Relaxed point defects in CsCuPtSe5 (P21/m)

Each is one defect in a periodic cell, named by the atoms that it adds and removes. Nearby atoms may have rearranged, and its site needn't be the most stable one. Unless it was free, the lattice is the bulk crystal's, which may come from another functional.

One interstitial Cu atom (Cs6Cu7Pt6Se30, charge -2, atomic moments summing to 0.7 μB), loosely relaxed in r2SCAN+rVV10:
49
Lattice="6.3679 7.3483 0.0003 4.3664 0 8.9986 8.3694 -7.3483 -8.998" pbc="T T T"
Pt 14.655 -0.105 -8.757
Cu 11.725 -1.967 -7.81
Se 12.919 -0.046 -7.076
Cu 10.991 -3.435 -5.584
Se 9.15 -2.155 -5.086
Cs 8.929 -5.928 -4.989
Se 12.11 -4.877 -4.191
Cs 5.799 -1.728 -4.047
Cs 12.229 -1.369 -3.609
Se 12.188 2.129 -3.55
Se 14.368 -3.559 -1.884
Se 8.026 3.753 -1.933
Se 8.084 -3.644 -1.783
Se 8.047 -0.038 -1.797
Se 14.626 0.034 -1.713
Se 3.191 -1.774 -1.453
Se 9.612 -1.835 -1.305
Se 5.181 1.809 -1.25
Se 11.601 1.949 -1.27
Se 11.801 -5.66 -1.191
Se 16.066 -1.865 -1.238
Cu 9.409 -5.422 -0.97
Cu 9.136 1.893 -1.002
Pt 12.772 0.079 -0.13
Pt 6.326 3.625 -0.077
Pt 12.755 -3.706 -0.028
Pt 6.388 -3.643 0.007
Pt 6.36 0 -0.008
Cu 9.959 5.468 0.867
Cu 9.99 -1.896 1.02
Se 7.512 -1.831 1.226
Se 13.694 -1.774 1.175
Se 7.496 5.349 1.238
Se 3.079 1.81 1.281
Se 9.493 1.828 1.332
Se 15.868 1.864 1.408
Se 11.109 0.049 1.704
Se 11.16 -3.76 1.848
Se 4.649 0.018 1.752
Se 11.073 3.621 1.822
Se 4.723 3.544 1.861
Se 6.878 -1.98 3.507
Se 6.797 5.146 3.504
Cs 13.375 1.667 3.98
Cs 6.981 1.619 4.056
Cs 10.016 5.703 4.968
Se 10.22 1.9 5.463
Se 5.815 0.001 7.306
Cu 7.062 1.888 7.974

One interstitial Pt atom (Cs6Cu6Pt7Se30, charge +2), loosely relaxed in r2SCAN+rVV10:
49
Lattice="6.3679 7.3483 0.0003 4.3664 0 8.9986 8.3694 -7.3483 -8.998" pbc="T T T"
Cu 12.517 -1.943 -8.388
Se 13.041 0.007 -7.155
Pt 11.301 -3.529 -6.533
Se 9.359 -2.229 -5.782
Cs 8.927 -5.763 -4.832
Cs 5.821 -1.79 -4.073
Cs 12.044 -1.65 -3.666
Se 12.21 -5.485 -3.489
Se 12.177 1.995 -3.411
Se 14.313 -3.663 -1.967
Se 7.918 3.751 -1.887
Se 7.966 -3.565 -1.754
Se 14.333 0.063 -1.803
Se 7.922 0.005 -1.702
Se 15.894 -1.832 -1.495
Se 3.196 -1.797 -1.399
Se 9.512 -1.765 -1.255
Se 11.531 -5.576 -1.231
Se 11.493 1.976 -1.161
Se 5.148 1.908 -1.049
Cu 9.094 -5.448 -0.907
Cu 9.042 1.934 -0.885
Pt 12.639 -3.687 -0.143
Pt 19.051 -0.045 0.004
Pt 12.614 0.09 -0.035
Pt 6.391 3.753 0.049
Pt 6.306 -3.594 0.066
Pt 6.273 0.049 0.135
Cu 3.976 -1.766 0.797
Se 13.801 -1.799 0.86
Cu 9.908 -1.841 1.077
Se 7.626 5.584 1.165
Se 7.46 -1.8 1.289
Se 2.771 1.633 1.438
Se 15.858 1.814 1.403
Se 9.447 1.933 1.437
Se 11.101 -3.745 1.766
Se 11.01 0.094 1.796
Se 4.662 0.197 1.965
Se 11.101 3.655 1.964
Se 5.261 3.482 2.219
Se 6.67 5.164 3.348
Se 6.828 -1.952 3.552
Cs 13.392 1.714 4.062
Cs 7.218 1.486 4.263
Cs 9.999 5.554 4.919
Se 10.3 1.969 5.73
Se 5.947 -0.032 7.175
Cu 7.015 1.882 8.106

One interstitial Pt atom (Cs6Cu6Pt7Se30, charge +4), loosely relaxed in r2SCAN+rVV10:
49
Lattice="6.3679 7.3483 0.0003 4.3664 0 8.9986 8.3694 -7.3483 -8.998" pbc="T T T"
Cu 11.755 -2.075 -7.763
Se 12.998 0.04 -7.462
Pt 11.407 -3.859 -5.854
Se 9.378 -2.57 -5.439
Cs 8.684 -5.996 -4.877
Cs 5.78 -1.749 -4.133
Se 12.081 -5.305 -3.866
Cs 12.191 -1.44 -3.596
Se 12.132 2.074 -3.267
Se 7.987 3.72 -2.034
Se 7.864 -3.55 -1.831
Se 14.458 -3.586 -1.849
Se 7.946 -0.024 -1.752
Se 3.242 -1.758 -1.543
Se 14.48 0.013 -1.534
Se 11.537 -5.354 -1.423
Se 9.512 -1.807 -1.336
Se 16.008 -1.841 -1.2
Se 5.222 1.874 -1.073
Cu 9.155 -5.307 -1.012
Se 11.523 1.86 -1.038
Cu 9.018 1.917 -0.875
Pt 12.729 -3.675 -0.108
Pt 6.512 3.714 -0.092
Pt 6.332 0.032 0.103
Pt 12.675 3.707 0.089
Pt 12.717 0.053 0.173
Cu 3.924 -1.916 0.684
Se 7.612 5.686 0.905
Cu 9.951 -1.846 0.983
Se 13.759 -1.905 1.225
Se 7.499 -1.825 1.254
Se 15.858 1.886 1.297
Se 9.428 1.928 1.436
Se 2.852 1.49 1.535
Se 11.118 -3.754 1.749
Se 4.687 0.008 1.895
Se 10.946 0.09 1.852
Se 5.133 3.864 1.936
Se 11.102 3.649 1.996
Se 6.709 5.259 3.088
Se 6.804 -1.963 3.495
Cs 13.445 1.673 4.012
Cs 7.117 1.637 4.074
Cs 9.948 5.593 4.994
Se 10.286 1.947 5.682
Se 6.104 0.119 7.099
Cu 7.107 1.943 8.245
Pt 4.303 0.073 8.736

One interstitial Pt atom (Cs6Cu6Pt7Se30, charge -2), loosely relaxed in r2SCAN+rVV10:
49
Lattice="6.3679 7.3483 0.0003 4.3664 0 8.9986 8.3694 -7.3483 -8.998" pbc="T T T"
Cu 11.991 -2.052 -8.162
Se 12.982 -0.136 -7.277
Pt 10.117 -3.003 -5.782
Cs 8.69 -5.993 -4.956
Se 8.681 -1.325 -5.014
Se 11.528 -4.449 -4.489
Cs 5.622 -1.812 -3.853
Cs 12.167 -1.279 -3.793
Se 12.222 2.092 -3.115
Se 14.357 -3.667 -2.027
Se 8.114 3.674 -1.967
Se 8.151 -0.062 -1.763
Se 8.094 -3.624 -1.646
Se 14.488 0.008 -1.635
Se 15.979 -1.888 -1.52
Se 11.814 -5.724 -1.424
Se 3.228 -1.854 -1.384
Se 5.259 1.735 -1.343
Se 9.72 -1.827 -1.197
Cu 9.451 -5.483 -1.091
Se 11.66 1.793 -0.829
Cu 8.92 1.881 -0.673
Pt 6.415 3.545 -0.154
Pt 12.798 -3.85 -0.146
Pt 6.434 -0.029 -0.02
Pt 6.339 7.197 0.025
Pt 12.884 -0.086 0.245
Pt 12.814 3.673 0.223
Cu 9.963 5.427 0.933
Se 14.004 -2.123 1.049
Cu 10.188 -1.824 1.123
Se 3.128 1.75 1.189
Se 7.511 5.353 1.151
Se 7.602 -1.778 1.311
Se 15.905 1.778 1.304
Se 9.444 1.875 1.577
Se 11.21 -3.879 1.735
Se 4.686 -0.003 1.709
Se 4.808 3.47 1.667
Se 11.056 3.631 1.97
Se 11.441 -0.127 2.229
Se 6.843 5.201 3.42
Se 6.877 -1.72 3.562
Cs 13.574 2.106 3.996
Cs 6.825 1.759 4.055
Cs 10.051 5.557 4.924
Se 10.278 1.79 5.373
Se 5.952 -0.088 7.183
Cu 7.119 1.834 7.893

One interstitial Pt atom (Cs6Cu6Pt7Se30, charge +1, atomic moments summing to 0.8 μB), loosely relaxed in r2SCAN+rVV10:
49
Lattice="6.3679 7.3483 0.0003 4.3664 0 8.9986 8.3694 -7.3483 -8.998" pbc="T T T"
Cu 12.51 -1.988 -8.315
Se 13.078 0.024 -7.164
Pt 11.039 -3.696 -6.587
Se 9.272 -2.171 -5.718
Cs 8.918 -5.748 -4.777
Cs 5.813 -1.793 -4.074
Cs 12.144 -1.691 -3.812
Se 12.214 -5.456 -3.472
Se 12.143 1.976 -3.426
Se 14.34 -3.657 -1.913
Se 7.973 -3.58 -1.773
Se 14.338 0.049 -1.779
Se 7.959 3.72 -1.809
Se 7.934 -0.009 -1.741
Se 3.227 -1.823 -1.413
Se 15.91 -1.811 -1.441
Se 9.539 -1.783 -1.317
Se 11.553 -5.555 -1.213
Se 11.501 1.961 -1.162
Se 5.141 1.89 -1.039
Cu 9.108 -5.45 -0.912
Cu 9.059 1.868 -0.866
Pt 12.662 -3.671 -0.104
Pt 12.618 0.081 -0.023
Pt 6.318 -3.599 0.051
Pt 6.301 0.043 0.116
Pt 6.348 3.748 0.06
Cu 3.882 -1.766 0.826
Se 13.811 -1.782 0.92
Cu 9.927 -1.858 1.016
Se 7.611 5.553 1.174
Se 7.482 -1.805 1.264
Se 2.721 1.503 1.403
Se 15.869 1.807 1.408
Se 9.466 1.904 1.452
Se 11.096 -3.744 1.788
Se 11.02 0.06 1.808
Se 11.092 3.654 1.926
Se 4.68 0.152 1.956
Se 5.035 3.702 2.171
Se 6.951 5.407 3.441
Se 6.882 -1.901 3.537
Cs 13.353 1.749 4.062
Cs 7.113 1.672 4.151
Cs 10.097 5.545 4.994
Se 10.232 1.914 5.712
Se 5.977 -0.059 7.142
Cu 7.048 1.844 8.064
Pt 10.71 7.316 8.991

One interstitial Pt atom (Cs6Cu6Pt7Se30, charge -1, atomic moments summing to 0.7 μB), loosely relaxed in r2SCAN+rVV10:
49
Lattice="6.3679 7.3483 0.0003 4.3664 0 8.9986 8.3694 -7.3483 -8.998" pbc="T T T"
Cu 11.968 -2.06 -8.166
Se 12.972 -0.134 -7.301
Pt 10.065 -3.043 -5.784
Cs 8.693 -6.042 -4.957
Se 8.725 -1.288 -5.012
Se 11.536 -4.35 -4.472
Cs 5.633 -1.81 -3.871
Cs 12.143 -1.203 -3.794
Se 12.252 2.12 -3.108
Se 14.374 -3.683 -2.019
Se 8.103 3.653 -1.934
Se 8.15 -0.078 -1.754
Se 8.097 -3.612 -1.643
Se 14.486 0.003 -1.638
Se 11.793 -5.711 -1.453
Se 15.971 -1.896 -1.514
Se 3.225 -1.873 -1.379
Se 5.265 1.721 -1.332
Se 9.73 -1.827 -1.187
Cu 9.438 -5.482 -1.095
Se 11.677 1.808 -0.836
Cu 8.923 1.849 -0.655
Pt 12.789 -3.857 -0.163
Pt 6.413 3.533 -0.134
Pt 6.438 -0.03 -0.002
Pt 6.315 7.182 -0.02
Pt 12.884 -0.076 0.237
Pt 12.824 3.682 0.23
Cu 9.939 5.44 0.942
Se 13.972 -2.131 1.043
Cu 10.217 -1.798 1.132
Se 7.486 5.363 1.148
Se 3.115 1.734 1.176
Se 7.615 -1.774 1.321
Se 15.904 1.786 1.293
Se 9.5 1.85 1.58
Se 11.212 -3.878 1.734
Se 4.683 -0.005 1.729
Se 4.785 3.461 1.669
Se 11.062 3.652 1.967
Se 11.424 -0.063 2.211
Se 6.814 5.192 3.413
Se 6.862 -1.716 3.559
Cs 6.87 1.744 4.044
Cs 13.593 2.139 4.016
Cs 10.044 5.487 4.933
Se 10.306 1.777 5.395
Se 5.96 -0.116 7.165
Cu 7.138 1.796 7.871

One interstitial Pt atom (Cs6Cu6Pt7Se30, charge -3, atomic moments summing to 0.7 μB), loosely relaxed in r2SCAN+rVV10:
49
Lattice="6.3679 7.3483 0.0003 4.3664 0 8.9986 8.3694 -7.3483 -8.998" pbc="T T T"
Cu 12.072 -2.035 -8.262
Se 12.982 -0.134 -7.207
Pt 10.096 -3.019 -5.797
Se 8.729 -1.275 -5.055
Cs 8.653 -6.011 -4.88
Se 11.513 -4.502 -4.57
Cs 5.677 -1.839 -3.854
Cs 12.225 -1.366 -3.742
Se 12.142 2.059 -3.102
Se 14.272 -3.747 -2.068
Se 8.087 3.665 -2.002
Se 8.15 -0.036 -1.777
Se 8.098 -3.61 -1.619
Se 16.23 -1.624 -1.575
Se 14.524 0.028 -1.638
Se 11.74 -5.745 -1.367
Se 3.187 -1.85 -1.436
Se 5.229 1.733 -1.356
Se 9.722 -1.809 -1.201
Cu 9.398 -5.442 -0.981
Se 11.677 1.766 -0.793
Cu 8.741 1.905 -0.579
Pt 12.761 -3.884 -0.157
Pt 6.397 3.545 -0.17
Pt 6.434 -0.02 -0.028
Pt 6.33 7.196 0.072
Pt 12.925 -0.123 0.234
Pt 12.816 3.676 0.23
Cu 9.958 5.431 0.873
Se 14.076 -2.173 0.988
Cu 10.284 -1.839 1.088
Se 7.507 5.345 1.15
Se 3.124 1.736 1.157
Se 7.615 -1.765 1.306
Se 15.899 1.78 1.397
Se 9.421 1.879 1.615
Se 4.682 -0.012 1.686
Se 4.798 3.465 1.651
Se 11.229 -3.89 1.798
Se 11.036 3.646 1.951
Se 11.499 -0.15 2.231
Se 6.879 5.188 3.429
Se 6.93 -1.7 3.57
Cs 13.535 2.138 4
Cs 6.778 1.77 4.084
Cs 10.084 5.554 4.862
Se 10.252 1.77 5.355
Se 5.901 -0.079 7.193
Cu 7.089 1.844 7.879

One interstitial Se atom (Cs6Cu6Pt6Se31, charge +2), loosely relaxed in r2SCAN+rVV10:
49
Lattice="6.3679 7.3483 0.0003 4.3664 0 8.9986 8.3694 -7.3483 -8.998" pbc="T T T"
Cu 11.914 -1.709 -8.08
Se 13.142 0.008 -7.082
Se 8.864 -1.861 -5.492
Cs 8.927 -5.612 -4.939
Se 12.146 -4.669 -4.902
Cs 5.673 -1.821 -4.003
Cs 11.989 -1.435 -3.874
Se 12.262 1.985 -3.321
Se 12.202 -6.112 -3.173
Se 8.107 3.681 -1.889
Se 14.362 -3.617 -1.763
Se 8.1 -0.097 -1.811
Se 14.358 0.007 -1.768
Se 8.024 -3.601 -1.749
Se 15.924 -1.813 -1.404
Se 3.303 -1.919 -1.332
Se 5.297 1.77 -1.305
Se 9.643 -1.869 -1.232
Se 11.589 1.881 -1.079
Se 11.557 -5.497 -0.936
Cu 9.105 1.825 -0.87
Cu 15.438 1.852 -0.813
Pt 6.471 3.572 -0.076
Pt 6.4 -0.019 -0.03
Pt 6.376 -3.643 0.083
Pt 12.733 -3.614 0.073
Pt 12.727 0.026 0.074
Pt 6.409 7.305 0.067
Cu 10.031 5.465 0.97
Cu 9.995 -1.841 1.089
Se 7.518 -1.805 1.248
Se 3.113 1.854 1.155
Se 7.554 5.435 1.166
Se 13.878 -1.8 1.257
Se 9.534 1.828 1.433
Se 15.936 1.848 1.483
Se 4.688 3.677 1.533
Se 4.703 0.076 1.742
Se 11.108 0.062 1.927
Se 11.121 3.618 1.921
Se 11.141 -3.696 1.964
Se 6.731 5.392 3.376
Se 6.734 -1.756 3.475
Cs 7.131 1.786 4.011
Cs 13.477 1.858 4.034
Cs 9.957 5.197 4.925
Se 10.355 1.719 5.461
Se 6.045 -0.169 7.176
Cu 7.203 1.777 7.81

One interstitial Se atom (Cs6Cu6Pt6Se31, charge +4), loosely relaxed in r2SCAN+rVV10:
49
Lattice="6.3679 7.3483 0.0003 4.3664 0 8.9986 8.3694 -7.3483 -8.998" pbc="T T T"
Se 13.139 0.002 -7.05
Se 8.828 -1.788 -5.494
Cs 9.003 -5.539 -5.063
Cs 5.666 -1.87 -4.025
Cs 12.003 -1.752 -3.948
Se 11.936 -5.481 -3.288
Se 12.383 1.832 -3.317
Se 8.148 -0.106 -1.86
Se 8.026 3.696 -1.938
Se 8.075 -3.619 -1.773
Se 14.333 -3.577 -1.773
Se 14.361 0.022 -1.792
Se 3.215 -1.806 -1.451
Se 15.932 -1.821 -1.403
Se 5.311 1.772 -1.332
Se 9.685 -1.873 -1.246
Se 11.61 1.88 -1.11
Cu 9.205 -5.501 -0.875
Se 11.666 -5.529 -0.881
Cu 9.078 1.84 -0.89
Pt 6.496 0.015 -0.052
Pt 6.417 3.575 -0.08
Pt 6.419 -3.647 0.045
Pt 12.768 -3.637 0.132
Pt 12.735 0.044 0.072
Pt 6.41 7.276 0.112
Cu 9.943 5.272 0.831
Cu 16.222 -1.621 0.892
Se 2.988 1.813 0.998
Cu 10.055 -1.793 1.078
Se 7.595 -1.806 1.176
Se 7.53 5.379 1.164
Se 13.859 -1.775 1.264
Se 15.967 1.842 1.442
Se 9.558 1.87 1.405
Se 4.635 3.722 1.523
Se 4.774 -0.137 1.626
Se 11.139 0.112 1.941
Se 11.182 3.618 1.901
Se 11.141 -3.685 1.972
Se 6.563 -1.526 3.302
Se 6.615 5.179 3.326
Se 4.246 1.896 3.421
Cs 13.612 1.901 4.014
Cs 7.487 1.806 4.213
Cs 9.882 5.455 4.915
Se 10.597 1.832 5.521
Se 5.938 -0.098 7.181
Cu 7.206 1.829 7.661

One interstitial Se atom (Cs6Cu6Pt6Se31, charge -2), loosely relaxed in r2SCAN+rVV10:
49
Lattice="6.3679 7.3483 0.0003 4.3664 0 8.9986 8.3694 -7.3483 -8.998" pbc="T T T"
Cu 11.819 -2.049 -7.568
Se 13.099 -0.101 -7.163
Se 10.648 -3.397 -5.788
Se 8.655 -1.572 -5.669
Cs 8.939 -5.984 -4.877
Cs 5.752 -1.803 -3.953
Cs 12.228 -1.544 -3.694
Se 12.157 -5.357 -3.413
Se 12.225 1.991 -3.44
Se 8.027 3.772 -2.147
Se 8.157 -0.068 -1.876
Se 8.069 -3.618 -1.757
Se 14.414 -3.599 -1.767
Se 14.471 -0.002 -1.691
Se 3.207 -1.793 -1.53
Se 9.696 -1.85 -1.264
Se 5.263 1.737 -1.292
Se 11.5 1.956 -1.17
Se 11.604 -5.536 -1.125
Se 15.986 -1.845 -1.117
Cu 9.016 1.95 -1.008
Cu 9.17 -5.465 -0.853
Pt 6.462 3.57 -0.213
Pt 6.465 -0.069 -0.081
Pt 6.362 -3.654 0.043
Pt 12.678 -3.656 0.018
Pt 12.634 0.074 0.003
Pt 6.359 7.283 -0.008
Cu 3.686 -1.872 0.752
Se 7.569 5.418 1.038
Cu 10.03 -1.817 1.074
Se 13.73 -1.723 1.083
Se 7.559 -1.861 1.242
Se 9.189 2.118 1.313
Se 3.214 1.804 1.422
Se 15.938 1.758 1.465
Se 4.788 -0.049 1.678
Se 5.003 3.466 1.701
Se 10.994 3.616 1.816
Se 11.114 -3.767 1.912
Se 11.159 0.025 2.004
Se 6.924 5.251 3.316
Se 6.941 -1.888 3.527
Cs 13.403 1.923 3.947
Cs 6.99 1.674 4.037
Cs 10.032 5.602 4.939
Se 10.215 1.831 5.407
Se 5.982 0.023 7.144
Cu 7.144 1.843 8.102

One interstitial Se atom (Cs6Cu6Pt6Se31, charge -4), loosely relaxed in r2SCAN+rVV10:
49
Lattice="6.3679 7.3483 0.0003 4.3664 0 8.9986 8.3694 -7.3483 -8.998" pbc="T T T"
Se 9.191 -5.147 -7.781
Se 12.903 -0.137 -7.257
Se 8.881 -1.821 -5.738
Cs 8.888 -5.502 -4.628
Cs 12.084 -1.908 -4.221
Cs 5.929 -1.657 -3.852
Se 12.064 -5.715 -3.607
Se 12.077 2.027 -3.493
Se 14.278 -0.093 -2.006
Se 8.315 -3.527 -1.781
Se 8.159 0.009 -1.827
Se 8.111 3.718 -1.801
Se 14.149 -3.514 -1.747
Se 16.212 -1.497 -1.724
Se 11.31 -5.821 -1.352
Se 3.27 -1.779 -1.391
Se 10.384 -2.271 -1.241
Se 5.219 1.873 -1.186
Se 11.626 1.949 -1.179
Cu 15.183 1.75 -0.84
Cu 9.128 1.852 -0.829
Pt 12.133 -3.81 -0.234
Pt 12.741 0.006 -0.106
Pt 6.554 -3.635 -0.021
Pt 6.459 0.072 -0.043
Pt 6.434 3.678 -0.001
Cu 16.225 -1.961 0.632
Se 13.697 -2.023 0.855
Cu 3.708 -1.804 0.932
Se 7.677 -1.758 1.089
Cu 10.042 -1.789 1.079
Se 7.584 5.511 1.198
Se 15.624 1.633 1.439
Se 3.312 1.718 1.471
Se 9.595 1.91 1.453
Se 4.74 3.726 1.766
Se 11.247 3.674 1.799
Se 4.983 -0.06 1.906
Se 11.236 0.045 1.872
Se 10.669 -3.856 2.085
Se 7.243 -1.896 3.43
Se 7.083 5.585 3.509
Cs 6.888 1.961 4.068
Cs 13.262 1.784 4.176
Cs 10.343 5.499 4.875
Se 9.998 2.011 5.467
Se 6.027 0.009 7.182
Cu 6.923 1.976 8.159
Pt 10.642 7.211 8.935

One interstitial Se atom (Cs6Cu6Pt6Se31, charge +1, atomic moments summing to 0.7 μB), loosely relaxed in r2SCAN+rVV10:
49
Lattice="6.3679 7.3483 0.0003 4.3664 0 8.9986 8.3694 -7.3483 -8.998" pbc="T T T"
Cu 11.923 -1.775 -8.055
Se 13.103 -0.013 -7.071
Se 8.874 -1.853 -5.512
Cs 8.985 -5.593 -5.01
Se 12.222 -4.577 -4.765
Cs 5.685 -1.796 -3.993
Cs 11.985 -1.355 -3.859
Se 12.291 2.054 -3.367
Se 12.071 -6.16 -3.174
Se 8.108 3.685 -1.885
Se 8.05 -3.608 -1.767
Se 14.34 -3.605 -1.811
Se 8.1 -0.095 -1.803
Se 14.394 0.015 -1.783
Se 15.929 -1.816 -1.384
Se 3.289 -1.896 -1.321
Se 9.659 -1.862 -1.252
Se 5.264 1.773 -1.307
Se 11.611 1.891 -1.121
Se 11.558 -5.52 -0.907
Cu 9.126 1.814 -0.906
Cu 15.441 1.862 -0.789
Pt 6.416 3.605 -0.116
Pt 6.39 -0.012 -0.025
Pt 12.749 0.043 0.046
Pt 6.398 -3.645 0.066
Pt 12.756 -3.633 0.069
Pt 6.393 7.288 0.106
Cu 10.006 5.47 0.993
Cu 9.995 -1.836 1.077
Se 7.525 -1.804 1.244
Se 13.879 -1.796 1.229
Se 3.099 1.806 1.16
Se 7.528 5.405 1.186
Se 9.536 1.839 1.403
Se 15.915 1.844 1.517
Se 4.678 3.619 1.578
Se 4.693 0.075 1.754
Se 11.136 -3.698 1.947
Se 11.114 0.071 1.886
Se 11.13 3.621 1.898
Se 6.743 5.384 3.411
Se 6.79 -1.83 3.486
Cs 7.138 1.719 4.004
Cs 13.485 1.852 4.044
Cs 9.984 5.193 4.921
Se 10.35 1.727 5.458
Se 6.008 -0.155 7.199
Cu 7.149 1.807 7.83

One interstitial Se atom (Cs6Cu6Pt6Se31, charge -3, atomic moments summing to 0.8 μB), relaxed in r2SCAN+rVV10:
49
Lattice="6.3679 7.3483 0.0003 4.3664 0 8.9986 8.3694 -7.3483 -8.998" pbc="T T T"
Se 9.099 -5.367 -7.877
Se 12.861 -0.119 -7.235
Se 8.876 -1.889 -5.745
Cs 8.906 -5.468 -4.65
Cs 12.079 -1.881 -4.192
Cs 5.916 -1.659 -3.847
Se 12.079 -5.699 -3.604
Se 12.109 2.007 -3.488
Se 14.34 -0.111 -1.994
Se 8.315 -3.511 -1.778
Se 8.172 0.016 -1.806
Se 8.092 3.737 -1.814
Se 14.139 -3.541 -1.73
Se 16.253 -1.549 -1.675
Se 11.268 -5.782 -1.381
Se 3.25 -1.758 -1.394
Se 10.382 -2.254 -1.211
Se 5.221 1.878 -1.188
Se 11.652 1.939 -1.182
Cu 9.152 1.885 -0.862
Cu 15.164 1.764 -0.843
Pt 12.133 -3.811 -0.198
Pt 18.957 -0.121 -0.075
Pt 12.757 -0.008 -0.117
Pt 6.559 -3.631 -0.022
Pt 6.468 0.071 -0.032
Pt 6.425 3.696 -0.008
Cu 16.23 -1.965 0.679
Se 13.7 -2.031 0.863
Cu 3.716 -1.799 0.927
Se 7.669 -1.755 1.1
Cu 10.029 -1.78 1.095
Se 7.58 5.519 1.194
Se 15.61 1.658 1.434
Se 9.615 1.908 1.429
Se 3.363 1.753 1.485
Se 11.231 0.063 1.843
Se 4.772 3.734 1.795
Se 11.251 3.677 1.793
Se 4.977 -0.043 1.904
Se 10.678 -3.838 2.092
Se 7.199 -1.879 3.428
Se 7.039 5.607 3.486
Cs 6.927 1.961 4.076
Cs 13.287 1.767 4.179
Cs 10.3 5.493 4.843
Se 10.041 2.007 5.481
Se 6.003 0.005 7.158
Cu 6.956 1.96 8.159

Cs in place of one Cu atom (Cs7Cu5Pt6Se30, charge +2), relaxed in r2SCAN+rVV10:
48
Lattice="6.3679 7.3483 0.0003 4.3664 0 8.9986 8.3694 -7.3483 -8.998" pbc="T T T"
Cu 12.079 -1.83 -8.266
Se 13.397 -0.218 -7.071
Se 12.57 1.86 -6.196
Se 8.945 -1.656 -5.661
Cs 9.287 -5.553 -4.738
Cs 12.042 -2.096 -4.154
Se 12.071 1.806 -3.463
Se 12.373 -5.563 -3.232
Se 7.567 -3.484 -2.174
Se 14.058 -0.176 -2.12
Se 7.874 0.021 -1.994
Se 14.423 -3.64 -1.886
Se 8.033 3.767 -1.899
Se 9.341 -1.926 -1.659
Se 15.867 -1.683 -1.57
Se 3.352 -1.899 -1.411
Se 11.354 1.791 -1.21
Se 5.183 1.934 -1.235
Se 11.763 -5.567 -0.975
Cu 8.902 1.82 -0.91
Pt 12.514 -0.107 -0.171
Pt 12.415 3.787 -0.195
Pt 6.303 0.068 -0.105
Pt 12.912 -3.666 0.035
Pt 6.424 3.681 -0.04
Pt 0.25 -0.038 0.118
Cs 14.986 1.921 0.317
Cu 9.935 -1.799 0.637
Cu 3.769 -1.863 0.892
Se 7.402 -1.842 0.969
Se 13.967 -1.69 1.075
Se 7.702 5.379 1.206
Se 9.395 1.809 1.368
Se 3.138 1.877 1.357
Se 10.997 0.005 1.74
Se 11.318 -3.435 1.842
Se 4.736 0.096 1.799
Se 4.775 3.661 1.768
Se 11.064 3.543 1.865
Se 6.786 -1.949 3.23
Se 7.033 5.339 3.472
Cs 7.002 1.735 4.038
Cs 13.318 1.849 4.014
Cs 9.914 -1.604 4.744
Cs 10.163 5.573 4.982
Se 10.205 1.946 5.511
Se 6.124 -0.101 7.19
Cu 7.122 1.843 8.048

Cs in place of one Cu atom (Cs7Cu5Pt6Se30, charge +4), loosely relaxed in r2SCAN+rVV10:
48
Lattice="6.3679 7.3483 0.0003 4.3664 0 8.9986 8.3694 -7.3483 -8.998" pbc="T T T"
Se 13.375 -0.466 -7.251
Se 12.532 1.495 -6.282
Se 8.913 -1.581 -5.697
Cs 9.301 -5.358 -4.711
Cs 11.943 -2.081 -4.076
Se 12.373 -5.557 -3.197
Se 12.341 2.372 -3.196
Se 7.186 -3.164 -2.173
Se 14.085 -0.09 -2.121
Se 7.876 3.669 -1.981
Se 14.309 -3.68 -1.873
Se 7.934 -0.156 -1.868
Se 15.785 -1.7 -1.666
Se 3.281 -2.014 -1.442
Se 9.58 -1.808 -1.396
Se 5.134 1.824 -1.279
Se 11.253 1.87 -1.126
Se 11.768 -5.628 -0.946
Cu 8.554 1.82 -0.677
Pt 12.546 -0.016 -0.184
Pt 6.323 0.038 -0.056
Pt 6.339 3.56 -0.056
Pt 12.308 3.89 -0.063
Pt 0.269 -0.141 0.015
Pt 12.856 -3.697 0.103
Cs 15.017 2.169 0.191
Cu 16.305 -2.071 0.594
Cu 10.363 -1.967 0.782
Cu 10.127 5.418 0.86
Se 13.922 -1.673 1.034
Se 7.407 -1.818 1.123
Se 7.684 5.256 1.114
Se 3.046 1.767 1.291
Se 9.435 1.747 1.477
Se 4.659 3.531 1.731
Se 4.683 0.053 1.782
Se 11.149 0.052 1.793
Se 11.086 3.566 2.041
Se 11.484 -3.605 2.152
Se 6.585 -1.963 3.311
Se 6.732 5.674 3.278
Cs 6.963 1.854 4.013
Cs 13.473 1.873 4.141
Cs 9.702 -1.389 4.582
Cs 9.972 5.597 4.927
Se 10.245 1.972 5.499
Se 6.105 -0.191 7.068
Cu 7.057 1.761 7.971

Cs in place of one Cu atom (Cs7Cu5Pt6Se30, charge -2), relaxed in r2SCAN+rVV10:
48
Lattice="6.3679 7.3483 0.0003 4.3664 0 8.9986 8.3694 -7.3483 -8.998" pbc="T T T"
Cu 12.111 -1.732 -8.241
Se 13.335 0.064 -7.392
Se 5.68 -4.551 -5.67
Se 9.137 -1.784 -5.54
Cs 9.021 -5.585 -5.035
Cs 12.254 -1.93 -4.25
Cs 5.642 -1.483 -4.194
Se 12.189 -5.511 -3.429
Se 12.174 1.793 -3.36
Se 7.491 -3.64 -2.177
Se 14.139 -0.2 -1.976
Se 7.9 0.038 -1.967
Se 14.445 -3.691 -1.939
Se 8.117 3.702 -1.879
Se 9.306 -1.926 -1.728
Se 15.911 -1.766 -1.539
Se 3.482 -1.993 -1.412
Se 5.194 1.936 -1.269
Se 11.77 -5.675 -1.073
Se 11.366 1.676 -1.055
Cu 8.943 1.788 -0.812
Pt 0.343 -0.123 -0.065
Pt 6.279 0.039 -0.139
Pt 6.444 3.659 -0.06
Pt 12.44 3.675 -0.112
Pt 12.946 -3.811 -0.013
Pt 12.571 -0.175 -0.023
Cs 15.094 1.861 0.504
Cu 9.779 -1.815 0.553
Cu 10.073 5.441 0.94
Se 7.379 -1.862 0.956
Se 14.009 -1.836 1.141
Se 7.687 5.376 1.185
Se 3.134 1.866 1.335
Se 9.419 1.793 1.504
Se 11.201 -3.348 1.603
Se 4.733 3.686 1.696
Se 10.914 -0.103 1.764
Se 4.706 0.055 1.763
Se 11.068 3.556 1.941
Se 6.854 -1.904 3.263
Se 7.191 5.32 3.491
Cs 13.263 1.716 4.03
Cs 6.892 1.779 3.973
Cs 10.22 5.629 5.064
Se 10.09 2.056 5.434
Se 6.317 -0.153 7.062
Cu 7.129 1.817 8.027
